Relaxed structures: Fm-3m CaSe(100) on P4/nmm PbBrF(001)

1 cell of CaSe(100) on 1 of PbBrF(001), with [01-1] along [100]; the film is strained by −0.3% and −0.3% in the plane and +0.3% along its normal. The learned potential PET-MAD placed the film on the substrate, for up to three pairs of terminations. DFT then relaxed up to 6 Å on each side of the interface, with the rest of the substrate held and the rest of the film rigid, and the same atoms of each slab alone.

The interface (6 Br, 7 Ca, 6 F, 6 Pb and 7 Se atoms), relaxed in r2SCAN+rVV10:
32
Lattice="4.1742 0 0 0 4.1742 0 0 0 56" pbc="T T F"
Br 2.091 0.005 7.424
Pb 4.17 2.081 8.7
F 0.002 0.003 10.164
F 2.092 2.089 10.161
Pb 2.087 0.002 11.621
Br 0 2.087 12.832
Br 2.087 0 15.092
Pb 0 2.087 16.285
F 0 0 17.737
F 2.087 2.087 17.737
Pb 2.087 0 19.19
Br 0 2.087 20.382
Br 2.087 0 22.642
Pb 0 2.085 23.838
F 2.087 2.081 25.291
F 0.003 4.171 25.295
Pb 2.09 4.168 26.75
Br 0.003 2.082 27.836
Se 2.09 4.172 30.603
Ca 0.003 2.085 30.758
Ca 2.09 4.172 33.605
Se 0.003 2.085 33.656
Ca 0.003 2.086 36.59
Se 2.09 4.173 36.59
Se 0.003 2.086 39.56
Ca 2.09 4.173 39.56
Ca 0.003 2.086 42.53
Se 2.09 4.173 42.53
Ca 2.093 0 45.51
Se 0.002 2.086 45.472
Ca 0.003 2.085 48.37
Se 2.09 4.172 48.485

The strained slab of Fm-3m CaSe(100) alone (7 Ca and 7 Se atoms), relaxed in r2SCAN+rVV10:
14
Lattice="4.1742 0 0 0 4.1742 0 0 0 32" pbc="T T F"
Se 2.094 0.001 7.077
Ca 0.007 2.087 7.192
Ca 2.094 0.001 10.046
Se 0.005 2.088 10.088
Se 2.095 0.002 13.027
Ca 0.007 2.09 13.027
Ca 2.095 0.002 15.998
Se 0.007 2.09 15.998
Se 2.095 0.002 18.968
Ca 0.007 2.09 18.968
Ca 2.098 0.004 21.948
Se 0.007 2.09 21.91
Ca 0.008 2.089 24.808
Se 2.095 0.002 24.923
